Relaxed structures from a DFT study of W(CO)6 adsorbed on hydroxylated monoclinic HfO2(-111), with 2.3 terminal OH and 2.3 bridging OH per nm²

They can include metastable forms and reference structures, such as a clean host or a free molecule. Learned potentials proposed many of the starting structures, and made any amorphous part.

A slab (C6H12Hf36O84W), relaxed in r2SCAN+rVV10 with the first 45 atoms held:
139
Lattice="11.8704 0 0 -4.9449 11.0328 0 0 0 32" pbc="T T F"
H 5.751 0.775 5.004
H 0.148 4.439 5
H 6.411 8.122 5.001
O 6.536 0.742 5.556
O 0.933 4.409 5.553
O 7.196 8.091 5.554
H 7.313 2.317 5.789
H 1.708 5.995 5.787
H -3.897 9.674 5.787
O 7.827 3.063 6.194
O 2.221 6.74 6.193
O -3.384 10.418 6.194
O 10.59 0.437 6.717
O 4.985 4.115 6.717
O -0.62 7.793 6.717
O 4.18 0.523 6.891
O -1.425 4.201 6.891
O 4.84 7.878 6.891
O 1.743 1.992 7.309
Hf 9.5 2.307 7.263
O 8.008 5.67 7.308
Hf 3.895 5.984 7.263
O 2.403 9.348 7.307
Hf -1.71 9.662 7.263
Hf 6.26 0.164 7.485
O 8.253 0.694 7.528
Hf 3.756 2.563 7.468
Hf 0.655 3.841 7.484
O 2.648 4.372 7.528
Hf -1.849 6.241 7.467
Hf 6.92 7.519 7.484
O -2.957 8.05 7.527
Hf 4.416 9.918 7.467
Hf 0.508 0.409 7.787
Hf 6.774 4.087 7.787
Hf 1.168 7.764 7.787
O 5.817 2.115 8.188
O 0.213 5.793 8.187
O 6.478 9.47 8.187
O -0.555 2.245 8.378
O 5.71 5.923 8.378
O 0.104 9.6 8.378
O 8.502 3.201 8.729
O 2.897 6.879 8.728
O -2.708 10.556 8.728
O 3.699 2.776 9.438
O -1.899 6.441 9.43
O 4.36 10.117 9.433
O 6.61 0.147 9.791
O 1.016 3.828 9.794
O 7.274 7.516 9.794
O 0.206 0.298 9.944
O 6.467 3.98 9.945
O 0.861 7.651 9.936
Hf 5.486 1.992 10.307
Hf -0.101 5.647 10.291
Hf 6.146 9.332 10.287
Hf 0.387 9.632 10.545
O 4.221 0.414 10.602
Hf -0.267 2.286 10.573
O -1.378 4.088 10.597
Hf 5.992 5.964 10.579
O 4.878 7.769 10.603
O 9.633 1.666 10.683
Hf 8.522 3.48 10.741
O 4.027 5.364 10.704
O -1.599 9.04 10.669
Hf -2.696 10.869 10.74
Hf 2.905 7.173 10.756
Hf 8.355 0.111 10.978
Hf 2.767 3.794 11.007
Hf -2.84 7.468 10.963
O 8.056 5.463 11.319
O 2.414 9.146 11.348
O 1.764 1.802 11.354
O 7.244 1.951 11.496
O 1.636 5.631 11.514
O -3.986 9.316 11.535
O -1.047 6.678 11.835
O 4.541 2.987 11.867
O 5.205 10.315 11.854
O -0.287 2.569 12.604
O 6.038 6.29 12.602
O 0.344 9.869 12.58
O 8.841 3.519 12.918
O 3.197 7.226 12.945
O -2.396 10.877 12.884
O 2.42 3.653 13.102
O -3.175 7.356 13.055
O 3.058 11.008 13.052
Hf 7.776 5.327 13.429
Hf 1.459 1.697 13.505
Hf 2.115 9.046 13.505
O 5.599 1.379 13.749
Hf -3.598 9.308 13.689
Hf 7.597 1.913 13.779
O -0.002 5.07 13.785
Hf 1.995 5.603 13.817
Hf -1.097 6.899 13.792
Hf 5.148 10.581 13.805
Hf 4.49 3.207 13.866
O 6.533 3.761 13.927
O 6.305 8.759 13.944
O 0.253 0.093 13.961
O 0.898 7.456 14.012
Hf -0.604 10.839 14.048
Hf -1.267 3.482 14.131
Hf 4.963 7.189 14.118
O 9.671 1.518 14.34
O 4.083 5.242 14.323
O -1.634 8.934 14.445
O -2.329 5.392 14.501
O 3.903 9.064 14.548
O 3.245 1.622 14.554
O 0.447 2.697 15.114
O 6.837 6.285 15.062
O 1.059 10.068 15.101
H 0.966 3.426 15.539
H 1.583 10.811 15.504
O 7.337 1.312 15.709
O 1.763 5.02 15.743
O -3.83 9.091 15.931
H 8.137 1.25 16.236
H 7.191 8.743 16.233
O 4.958 3.202 16.295
H 2.547 5.017 16.3
C 6.291 6.238 16.264
O 5.247 6.975 16.313
O 9.523 3.471 16.375
H -3.13 8.69 16.467
C 8.599 4.025 16.842
C 5.756 3.739 16.952
W 7.121 4.919 17.832
C 8.435 6.444 18.048
O -2.713 7.343 17.979
C 5.743 5.766 19.132
C 7.658 3.721 19.388
O 5.016 6.199 19.896
O 7.937 3.044 20.27

A slab (C6H12Hf36O84W), relaxed in r2SCAN+rVV10 with the first 45 atoms held:
139
Lattice="11.8704 0 0 -4.9449 11.0328 0 0 0 32" pbc="T T F"
H 5.751 0.775 5.004
H 0.148 4.439 5
H 6.411 8.122 5.001
O 6.536 0.742 5.556
O 0.933 4.409 5.553
O 7.196 8.091 5.554
H 7.313 2.317 5.789
H 1.708 5.995 5.787
H -3.897 9.674 5.787
O 7.827 3.063 6.194
O 2.221 6.74 6.193
O -3.384 10.418 6.194
O 10.59 0.437 6.717
O 4.985 4.115 6.717
O -0.62 7.793 6.717
O 4.18 0.523 6.891
O -1.425 4.201 6.891
O 4.84 7.878 6.891
O 1.743 1.992 7.309
Hf 9.5 2.307 7.263
O 8.008 5.67 7.308
Hf 3.895 5.984 7.263
O 2.403 9.348 7.307
Hf -1.71 9.662 7.263
Hf 6.26 0.164 7.485
O 8.253 0.694 7.528
Hf 3.756 2.563 7.468
Hf 0.655 3.841 7.484
O 2.648 4.372 7.528
Hf -1.849 6.241 7.467
Hf 6.92 7.519 7.484
O -2.957 8.05 7.527
Hf 4.416 9.918 7.467
Hf 0.508 0.409 7.787
Hf 6.774 4.087 7.787
Hf 1.168 7.764 7.787
O 5.817 2.115 8.188
O 0.213 5.793 8.187
O 6.478 9.47 8.187
O -0.555 2.245 8.378
O 5.71 5.923 8.378
O 0.104 9.6 8.378
O 8.502 3.201 8.729
O 2.897 6.879 8.728
O -2.708 10.556 8.728
O 3.699 2.777 9.438
O -1.899 6.442 9.43
O 4.359 10.117 9.433
O 6.609 0.147 9.791
O 1.016 3.828 9.794
O 7.274 7.517 9.794
O 0.206 0.298 9.944
O 6.467 3.98 9.945
O 0.861 7.651 9.936
Hf 5.486 1.992 10.307
Hf -0.101 5.647 10.291
Hf 6.146 9.332 10.287
Hf 0.387 9.632 10.545
O 4.221 0.414 10.603
Hf -0.267 2.286 10.573
O -1.378 4.088 10.597
Hf 5.992 5.964 10.579
O 4.878 7.77 10.604
O 9.633 1.666 10.683
Hf 8.522 3.481 10.741
O 4.027 5.364 10.704
O -1.599 9.04 10.669
Hf -2.696 10.869 10.74
Hf 2.905 7.173 10.756
Hf 8.355 0.111 10.978
Hf 2.767 3.794 11.007
Hf -2.84 7.468 10.963
O 8.056 5.464 11.32
O 2.414 9.146 11.348
O 1.764 1.802 11.354
O 7.244 1.952 11.496
O 1.636 5.631 11.515
O -3.986 9.316 11.536
O -1.047 6.678 11.836
O 4.541 2.987 11.867
O 5.205 10.315 11.854
O -0.286 2.57 12.604
O 6.039 6.292 12.602
O 0.344 9.87 12.58
O 8.841 3.519 12.918
O 3.197 7.227 12.944
O -2.396 10.877 12.884
O 2.42 3.653 13.102
O -3.175 7.356 13.055
O 3.057 11.008 13.052
Hf 7.776 5.328 13.429
Hf 1.46 1.698 13.505
Hf 2.115 9.047 13.505
O 5.599 1.379 13.75
Hf -3.598 9.309 13.69
Hf 7.597 1.914 13.779
O -0.002 5.07 13.787
Hf 1.995 5.603 13.817
Hf -1.097 6.9 13.793
Hf 5.148 10.581 13.805
Hf 4.49 3.207 13.866
O 6.533 3.762 13.928
O 6.305 8.76 13.945
O 0.253 0.094 13.96
O 0.898 7.457 14.012
Hf -0.604 10.84 14.048
Hf -1.267 3.483 14.131
Hf 4.962 7.189 14.117
O 9.671 1.519 14.34
O 4.083 5.242 14.321
O -1.634 8.933 14.445
O -2.329 5.392 14.501
O 3.903 9.065 14.548
O 3.245 1.623 14.555
O 0.446 2.698 15.114
O 6.836 6.286 15.062
O 1.059 10.068 15.1
H 0.966 3.426 15.539
H 1.584 10.812 15.502
O 7.337 1.311 15.708
O 1.765 5.022 15.743
O -3.825 9.104 15.935
H 8.139 1.25 16.235
H 7.194 8.762 16.238
O 4.959 3.207 16.294
H 2.549 5.022 16.299
C 6.289 6.238 16.263
O 5.243 6.973 16.311
O 9.518 3.471 16.376
H -3.126 8.7 16.47
C 8.595 4.026 16.844
C 5.754 3.742 16.955
W 7.119 4.924 17.834
C 8.431 6.45 18.045
O -2.719 7.35 17.974
C 5.742 5.775 19.132
C 7.665 3.741 19.399
O 5.016 6.213 19.895
O 7.951 3.075 20.287

A slab (C6H12Hf36O84W), relaxed in r2SCAN+rVV10 with the first 45 atoms held:
139
Lattice="11.8704 0 0 -4.9449 11.0328 0 0 0 32" pbc="T T F"
H 5.751 0.775 5.004
H 0.148 4.439 5
H 6.411 8.122 5.001
O 6.536 0.742 5.556
O 0.933 4.409 5.553
O 7.196 8.091 5.554
H 7.313 2.317 5.789
H 1.708 5.995 5.787
H -3.897 9.674 5.787
O 7.827 3.063 6.194
O 2.221 6.74 6.193
O -3.384 10.418 6.194
O 10.59 0.437 6.717
O 4.985 4.115 6.717
O -0.62 7.793 6.717
O 4.18 0.523 6.891
O -1.425 4.201 6.891
O 4.84 7.878 6.891
O 1.743 1.992 7.309
Hf 9.5 2.307 7.263
O 8.008 5.67 7.308
Hf 3.895 5.984 7.263
O 2.403 9.348 7.307
Hf -1.71 9.662 7.263
Hf 6.26 0.164 7.485
O 8.253 0.694 7.528
Hf 3.756 2.563 7.468
Hf 0.655 3.841 7.484
O 2.648 4.372 7.528
Hf -1.849 6.241 7.467
Hf 6.92 7.519 7.484
O -2.957 8.05 7.527
Hf 4.416 9.918 7.467
Hf 0.508 0.409 7.787
Hf 6.774 4.087 7.787
Hf 1.168 7.764 7.787
O 5.817 2.115 8.188
O 0.213 5.793 8.187
O 6.478 9.47 8.187
O -0.555 2.245 8.378
O 5.71 5.923 8.378
O 0.104 9.6 8.378
O 8.502 3.201 8.729
O 2.897 6.879 8.728
O -2.708 10.556 8.728
O 3.701 2.766 9.435
O -1.907 6.444 9.433
O 4.358 10.125 9.437
O 6.618 0.148 9.792
O 1.008 3.826 9.787
O 7.272 7.503 9.787
O 0.204 0.302 9.94
O 6.472 3.975 9.94
O 0.866 7.654 9.938
Hf 5.495 1.976 10.297
Hf -0.114 5.653 10.293
Hf 6.146 9.337 10.302
Hf 5.997 5.955 10.544
Hf 0.394 9.633 10.544
O 4.226 0.414 10.615
Hf -0.27 2.28 10.559
O -1.383 4.091 10.611
O 4.883 7.767 10.615
O 9.627 1.68 10.687
O 4.02 5.357 10.674
O -1.584 9.037 10.674
Hf -2.699 10.851 10.748
Hf 8.514 3.494 10.754
Hf 2.905 7.169 10.752
Hf 8.368 0.113 10.999
Hf 2.756 3.796 10.983
Hf -2.851 7.478 10.98
O 1.769 1.796 11.351
O 8.036 5.47 11.356
O 2.43 9.146 11.358
O 7.24 1.95 11.514
O 1.625 5.624 11.507
O -3.975 9.31 11.499
O 4.554 3.004 11.848
O -1.053 6.683 11.844
O 5.207 10.348 11.862
O -0.28 2.56 12.591
O 5.984 6.217 12.575
O 0.38 9.89 12.575
O 8.814 3.53 12.935
O 3.194 7.183 12.913
O -2.397 10.876 12.913
O 2.433 3.662 13.081
O -3.184 7.353 13.071
O 3.085 11.008 13.099
Hf 1.473 1.682 13.494
Hf 7.735 5.365 13.505
Hf 2.127 9.026 13.507
O 5.604 1.393 13.753
Hf 7.599 1.928 13.803
Hf 4.5 3.209 13.81
O -0.009 5.071 13.778
Hf 1.985 5.598 13.806
Hf -1.111 6.9 13.802
O 6.259 8.745 13.769
Hf -3.62 9.288 13.798
Hf 5.149 10.556 13.846
O 0.249 0.099 13.975
O 6.512 3.774 14.004
Hf 5.001 7.141 14.035
O 0.906 7.444 14.013
Hf -0.596 10.825 14.034
Hf -1.267 3.48 14.08
O 9.668 1.564 14.401
O 4.06 5.244 14.419
O -1.543 8.925 14.408
O -2.35 5.382 14.543
O 3.268 1.66 14.562
O 3.904 8.982 14.557
O 0.467 2.693 15.092
O 6.685 6.394 15.103
O 1.078 10.064 15.101
H 0.983 3.46 15.468
H 7.201 7.141 15.499
H 1.596 10.812 15.498
O 7.321 1.343 15.743
O 1.72 4.978 15.742
O -3.868 8.727 15.748
H 2.539 4.922 16.242
H -3.034 8.64 16.218
H 8.13 1.287 16.256
O 5.58 10.47 16.322
O 10.102 3.569 16.62
C 10.825 0.132 17.187
C 10.515 2.834 17.407
O 2.326 1.955 17.576
C 1.263 1.769 17.939
W -0.637 1.44 18.674
C 9.37 1.123 19.465
C -4.814 10.948 19.837
O 8.333 0.947 19.908
C -0.286 2.853 20.135
O -4.388 10.091 20.455
O -0.104 3.647 20.932
